Relaxed structures: Cmc21 Ge2ON2(110) on P3221 SiO2(10-10)

1 cell of Ge2ON2(110) on 1 of SiO2(10-10), with [001] along [1-210]; the film is strained by −1.5% and −4.6% in the plane and +1.5% along its normal. The learned potential PET-MAD placed the film on the substrate, for up to three pairs of terminations. DFT then relaxed up to 6 Å on each side of the interface, with the rest of the substrate held and the rest of the film rigid, and the same atoms of each slab alone.

The interface (16 Ge, 16 N, 38 O and 15 Si atoms), relaxed in r2SCAN+rVV10:
85
Lattice="4.874 0 0 0 5.3827 0 0 0 53.76" pbc="T T F"
O 4.473 4.505 6.631
Si 4.843 3.753 7.882
O 4.135 2.419 8.424
O 1.075 4.196 8.978
O 2.128 1.178 9.568
Si 3.595 1.794 9.814
Si 1.16 5.38 10.09
O 4.555 0.599 10.32
O 3.562 2.972 10.916
O 1.696 4.76 11.473
Si 2.619 3.579 12.077
O 1.676 2.396 12.641
O 3.544 4.193 13.241
O 4.529 1.19 13.81
Si 1.132 1.794 14.036
Si 3.569 0 14.336
O 2.092 0.604 14.562
O 1.107 2.984 15.13
O 4.112 4.779 15.728
Si 0.173 3.588 16.296
O 4.112 2.398 16.865
O 1.107 4.193 17.462
O 2.092 1.19 18.031
Si 3.569 1.794 18.257
Si 1.132 0 18.557
O 4.529 0.604 18.783
O 3.544 2.984 19.351
O 1.675 4.779 19.949
Si 2.61 3.588 20.517
O 1.675 2.398 21.086
O 3.544 4.193 21.683
O 4.529 1.19 22.252
Si 1.132 1.794 22.478
Si 3.564 5.38 22.779
O 2.089 0.606 23.01
O 1.134 3.005 23.56
O 4.068 4.732 24.169
Si 0.146 3.549 24.716
O 4.155 2.231 25.158
O 1.014 4.192 25.925
Si 3.62 1.829 26.636
O 2.225 1.012 26.689
Si 1.098 5.294 27.107
O 4.65 0.796 27.342
O 3.547 3.348 27.264
N 1.331 4.435 28.627
Ge 2.964 3.708 28.869
O 3.361 2.111 29.425
N 3.681 4.805 30.131
Ge 0.577 4.716 30.287
Ge 2.98 1.009 30.695
N 1.223 0.872 30.956
O 1.115 3.561 31.509
N 3.663 1.712 32.226
Ge 0.555 2.035 32.166
N 1.224 1.739 33.846
Ge 2.987 1.372 33.87
O 3.488 5.123 34.267
N 3.647 2.45 35.187
Ge 0.548 2.315 35.445
Ge 2.986 4.098 35.602
N 1.212 3.961 35.861
O 1.049 1.288 36.778
N 3.65 4.732 37.181
Ge 0.548 5.039 37.176
Ge 2.987 4.346 38.835
N 1.214 4.654 38.83
O 3.488 2.715 39.232
N 3.647 0.042 40.151
Ge 0.548 5.289 40.409
Ge 2.986 1.689 40.566
N 1.212 1.552 40.826
O 1.049 4.262 41.743
N 3.65 2.324 42.146
Ge 0.548 2.631 42.141
Ge 2.992 1.875 43.785
N 1.215 2.198 43.785
O 3.429 0.215 44.124
N 3.646 2.949 45.111
Ge 0.549 2.862 45.342
Ge 3.018 4.617 45.561
N 1.226 4.495 45.73
O 1.071 1.836 46.711
Ge 0.349 0.265 46.758
N 3.582 5.304 47.131

The strained slab of Cmc21 Ge2ON2(110) alone (16 Ge, 16 N and 8 O atoms), relaxed in r2SCAN+rVV10:
40
Lattice="4.874 0 0 0 5.3827 0 0 0 32" pbc="T T F"
N 1.137 4.054 6.866
Ge 2.782 3.711 7.239
O 3.532 2.151 7.303
N 3.666 4.878 8.26
Ge 0.581 4.75 8.434
Ge 2.991 1.126 8.662
N 1.215 1.033 8.892
O 0.994 3.772 9.872
N 3.657 1.786 10.216
Ge 0.56 2.112 10.216
Ge 2.991 1.358 11.863
N 1.218 1.671 11.86
O 3.492 5.109 12.26
N 3.652 2.436 13.18
Ge 0.552 2.301 13.438
Ge 2.991 4.084 13.595
N 1.216 3.947 13.854
O 1.054 1.274 14.771
N 3.654 4.718 15.174
Ge 0.553 5.025 15.169
Ge 2.991 4.332 16.828
N 1.219 4.641 16.823
O 3.492 2.701 17.225
N 3.652 0.028 18.144
Ge 0.552 5.275 18.402
Ge 2.991 1.675 18.559
N 1.216 1.538 18.819
O 1.054 4.248 19.736
N 3.654 2.31 20.139
Ge 0.553 2.617 20.134
Ge 2.996 1.861 21.778
N 1.22 2.184 21.778
O 3.433 0.201 22.117
N 3.651 2.935 23.105
Ge 0.554 2.848 23.335
Ge 3.023 4.603 23.554
N 1.23 4.481 23.723
O 1.076 1.822 24.704
Ge 0.353 0.251 24.751
N 3.587 5.29 25.124

The interface (16 Ge, 16 N, 38 O and 15 Si atoms), relaxed in r2SCAN+rVV10:
85
Lattice="4.874 0 0 0 5.3827 0 0 0 53.76" pbc="T T F"
O 0.984 3.945 7.084
O 2.753 0.761 7.322
Si 1.468 5.165 7.873
Si 3.839 1.584 8.091
O 0.406 1.032 8.18
O 3.558 2.802 9.035
O 1.97 4.863 9.437
Si 2.636 3.586 10.133
O 1.626 2.469 10.708
O 3.572 4.16 11.319
O 4.532 1.18 11.842
Si 1.129 1.802 12.087
Si 3.569 0 12.388
O 2.092 0.604 12.614
O 1.107 2.984 13.182
O 4.112 4.779 13.78
Si 0.173 3.588 14.348
O 4.112 2.398 14.917
O 1.107 4.193 15.515
O 2.092 1.19 16.083
Si 3.569 1.794 16.309
Si 1.132 0 16.609
O 4.529 0.604 16.835
O 3.544 2.984 17.403
O 1.675 4.779 18.001
Si 2.61 3.588 18.569
O 1.675 2.398 19.138
O 3.544 4.193 19.736
O 4.529 1.19 20.304
Si 1.132 1.794 20.53
Si 3.569 0 20.83
O 2.092 0.604 21.056
O 1.107 2.984 21.624
O 4.128 4.787 22.221
Si 0.128 3.544 22.779
O 4.012 2.366 23.258
O 0.978 4.038 24.055
O 2.019 1.034 24.187
Si 3.429 1.696 24.599
Si 1.076 5.372 24.97
O 4.474 0.604 25.185
O 3.118 2.788 25.742
O 1.822 4.986 26.366
Si 2.152 3.456 26.835
O 0.69 2.767 26.94
N 2.959 3.245 28.343
Ge 4.673 2.692 28.442
O 0.186 1.046 28.864
N 0.464 3.762 29.766
Ge 2.241 3.656 29.988
Ge 4.657 0.014 30.208
N 2.889 5.271 30.475
O 2.754 2.583 31.28
N 0.455 0.673 31.772
Ge 2.228 0.981 31.761
Ge 4.665 0.279 33.422
N 2.894 0.604 33.416
O 0.292 4.03 33.819
N 0.451 1.357 34.738
Ge 2.226 1.222 34.997
Ge 4.664 3.004 35.153
N 2.89 2.868 35.413
O 2.727 0.194 36.33
N 0.453 3.639 36.733
Ge 2.226 3.946 36.728
Ge 4.665 3.253 38.386
N 2.892 3.561 38.382
O 0.292 1.621 38.783
N 0.451 4.331 39.703
Ge 2.226 4.196 39.961
Ge 4.664 0.596 40.118
N 2.89 0.459 40.378
O 2.727 3.168 41.294
N 0.453 1.23 41.697
Ge 2.226 1.537 41.692
Ge 4.67 0.782 43.336
N 2.893 1.105 43.337
O 0.233 4.504 43.676
N 0.45 1.855 44.663
Ge 2.227 1.768 44.893
Ge 4.696 3.524 45.112
N 2.903 3.401 45.282
O 2.749 0.743 46.263
Ge 2.027 4.554 46.31
N 0.386 4.21 46.683
